Relaxed structures: P42/nmc Nb4O5(100) on P63/mmc Ru(10-11)

2 cells of Nb4O5(100) on 5 of Ru(10-11), with [011] along [4-51-3]; the film is strained by +1.6% and +1.4% in the plane and −1.1% along its normal. The learned potential PET-MAD placed the film on the substrate, for up to three pairs of terminations. DFT then relaxed up to 6 Å on each side of the interface, with the rest of the substrate held and the rest of the film rigid, and the same atoms of each slab alone.

The interface (32 Nb, 40 O and 60 Ru atoms), relaxed in r2SCAN+rVV10:
132
Lattice="-6.7479 -4.8653 0 6.7479 -4.8653 0 0 0 38.4" pbc="T T F"
Ru -5.4 -5.038 7.311
Ru -2.7 -5.038 7.311
Ru -0.001 -5.038 7.311
Ru 2.698 -5.038 7.311
Ru 5.397 -5.038 7.311
Ru -1.35 -7.259 7.595
Ru 1.349 -7.259 7.595
Ru -2.699 -2.393 7.595
Ru 0 -2.393 7.595
Ru 2.699 -2.393 7.595
Ru -0.002 -8.813 9.267
Ru -4.051 -3.947 9.267
Ru -1.352 -3.947 9.267
Ru 1.348 -3.947 9.267
Ru 4.047 -3.947 9.267
Ru -2.7 -6.187 9.571
Ru 0 -6.187 9.571
Ru 2.699 -6.187 9.571
Ru -1.35 -1.321 9.571
Ru 1.349 -1.321 9.571
Ru -1.35 -7.674 11.32
Ru 1.349 -7.674 11.32
Ru -2.7 -2.808 11.32
Ru -0.001 -2.808 11.32
Ru 2.698 -2.808 11.32
Ru -4.049 -5.054 11.657
Ru -1.35 -5.054 11.657
Ru 1.349 -5.054 11.657
Ru 4.048 -5.054 11.657
Ru -0.001 -0.188 11.657
Ru -2.696 -6.56 13.356
Ru -0.001 -6.557 13.351
Ru 2.694 -6.561 13.357
Ru -1.354 -1.687 13.357
Ru 1.352 -1.687 13.354
Ru -5.393 -3.922 13.688
Ru -2.699 -3.944 13.7
Ru 0.001 -3.925 13.717
Ru 2.697 -3.944 13.7
Ru 5.389 -3.92 13.689
Ru 0.001 -0.593 15.297
Ru -4.054 -5.422 15.39
Ru -1.372 -5.417 15.391
Ru 1.37 -5.417 15.392
Ru 4.05 -5.424 15.388
Ru -0.001 -7.596 15.739
Ru -2.693 -7.642 15.767
Ru 2.692 -7.641 15.773
Ru -1.35 -2.789 15.768
Ru 1.346 -2.794 15.761
Ru -5.407 -4.37 17.309
Ru 5.406 -4.368 17.304
Ru -2.69 -4.289 17.45
Ru -0.003 -4.287 17.432
Ru 2.689 -4.282 17.457
Ru 0.002 -1.673 17.693
Ru -1.323 -6.557 17.786
Ru 1.323 -6.551 17.797
Ru 3.956 -6.518 18.044
Ru -3.946 -6.51 18.098
O -0.01 -7.23 19.404
Nb -4.612 -3.676 19.438
Nb 4.59 -3.69 19.433
Nb -1.584 -3.567 19.531
Nb 1.559 -3.574 19.526
O -0.015 -2.212 19.631
Nb -3.424 -6.009 20.71
Nb 3.383 -6.001 20.715
O -5.316 -4.977 20.878
O -1.499 -5.048 20.897
O 1.459 -5.044 20.903
O 5.283 -4.979 20.88
O -1.957 -7.398 21.289
O 1.921 -7.393 21.295
Nb -0.02 -6.465 21.381
O -1.937 -2.482 21.423
O 1.902 -2.485 21.425
Nb -0.016 -1.464 21.529
O -3.404 -5.002 22.674
O 3.369 -5.011 22.667
Nb -5.377 -3.954 22.742
Nb 5.343 -3.954 22.742
Nb -1.392 -3.973 22.769
Nb 1.35 -3.973 22.771
Nb -0.02 -6.426 24.122
O -1.947 -7.406 24.163
O 1.906 -7.404 24.163
O -1.941 -2.546 24.173
O 1.901 -2.545 24.173
Nb -0.019 -1.524 24.175
O -5.316 -4.989 24.64
O -1.469 -4.989 24.642
O 1.432 -4.989 24.64
O 5.279 -4.989 24.642
Nb -3.391 -5.987 24.692
Nb 3.357 -5.987 24.692
O -0.022 -7.447 26.043
Nb -4.771 -3.546 26.043
Nb -2.025 -3.541 26.045
Nb 1.977 -3.546 26.043
Nb 4.723 -3.541 26.045
O -0.022 -2.582 26.043
Nb -3.397 -6.007 27.34
Nb 3.351 -6.007 27.34
O -5.304 -4.97 27.467
O -1.489 -4.969 27.465
O 1.444 -4.97 27.467
O 5.259 -4.969 27.465
O -1.929 -7.392 27.909
O 1.88 -7.391 27.907
O -1.929 -2.526 27.909
O 1.88 -2.526 27.907
Nb -0.023 -6.367 27.981
Nb -0.023 -1.502 27.981
O -3.394 -4.87 29.248
O 3.354 -4.87 29.248
Nb -5.416 -3.924 29.378
Nb -1.372 -3.923 29.378
Nb 1.332 -3.924 29.378
Nb 5.376 -3.923 29.378
Nb -0.018 -6.371 30.573
Nb -0.018 -1.506 30.573
O -1.981 -7.404 30.705
O 1.946 -7.405 30.701
O -1.981 -2.539 30.705
O 1.946 -2.54 30.701
Nb -3.393 -5.978 30.8
Nb 3.355 -5.978 30.8
O -5.184 -5.077 31.124
O -1.603 -5.075 31.123
O 1.564 -5.077 31.124
O 5.145 -5.075 31.123

The strained slab of P42/nmc Nb4O5(100) alone (32 Nb and 40 O atoms), relaxed in r2SCAN+rVV10:
72
Lattice="-6.7479 -4.8653 0 6.7479 -4.8653 0 0 0 25.6" pbc="T T F"
O 0.095 -7.778 6.802
O 0.104 -2.913 6.804
Nb 2.065 -8.101 7.384
Nb 2.046 -3.233 7.389
Nb -1.664 -8.181 7.569
Nb -1.679 -3.317 7.564
O -1.504 -4.987 8.532
O 5.245 -4.987 8.533
Nb -3.449 -5.867 8.553
Nb 3.3 -5.875 8.551
O -5.303 -4.83 8.629
O 1.445 -4.832 8.629
O 1.919 -7.294 9.267
O -1.95 -7.241 9.289
Nb 0.023 -6.324 9.259
O -1.944 -2.376 9.288
O 1.924 -2.428 9.269
Nb 0.024 -1.457 9.26
O -3.399 -4.943 10.499
O 3.351 -4.944 10.496
Nb -5.422 -3.955 10.558
Nb 1.327 -3.955 10.559
Nb -1.393 -3.941 10.553
Nb 5.353 -3.94 10.552
O 1.886 -7.386 11.949
Nb -0.019 -6.384 11.911
O 1.886 -2.521 11.95
Nb -0.019 -1.518 11.911
O -1.923 -7.391 11.955
O -1.923 -2.526 11.954
O -5.319 -4.978 12.423
O -1.472 -4.978 12.425
O 1.429 -4.978 12.423
O 5.276 -4.978 12.425
Nb -3.394 -5.977 12.476
Nb 3.354 -5.977 12.476
O -0.024 -7.436 13.826
Nb -4.774 -3.536 13.826
Nb -2.028 -3.53 13.829
Nb 1.974 -3.536 13.826
Nb 4.72 -3.53 13.829
O -0.025 -2.571 13.826
Nb -3.399 -5.996 15.124
Nb 3.349 -5.996 15.124
O -1.491 -4.958 15.249
O 5.256 -4.958 15.249
O -5.307 -4.959 15.25
O 1.441 -4.959 15.25
O -1.932 -7.381 15.693
O 1.877 -7.38 15.691
O -1.932 -2.516 15.693
O 1.877 -2.515 15.691
Nb -0.025 -6.356 15.764
Nb -0.025 -1.491 15.764
O -3.397 -4.859 17.032
O 3.351 -4.859 17.032
Nb -5.418 -3.913 17.161
Nb -1.375 -3.913 17.161
Nb 1.329 -3.913 17.161
Nb 5.373 -3.913 17.161
Nb -0.02 -6.361 18.356
Nb -0.02 -1.495 18.356
O -1.984 -7.393 18.488
O 1.943 -7.394 18.484
O -1.983 -2.528 18.488
O 1.943 -2.529 18.484
Nb -3.396 -5.967 18.583
Nb 3.352 -5.967 18.583
O -5.187 -5.066 18.908
O -1.605 -5.064 18.906
O 1.561 -5.066 18.908
O 5.142 -5.064 18.906
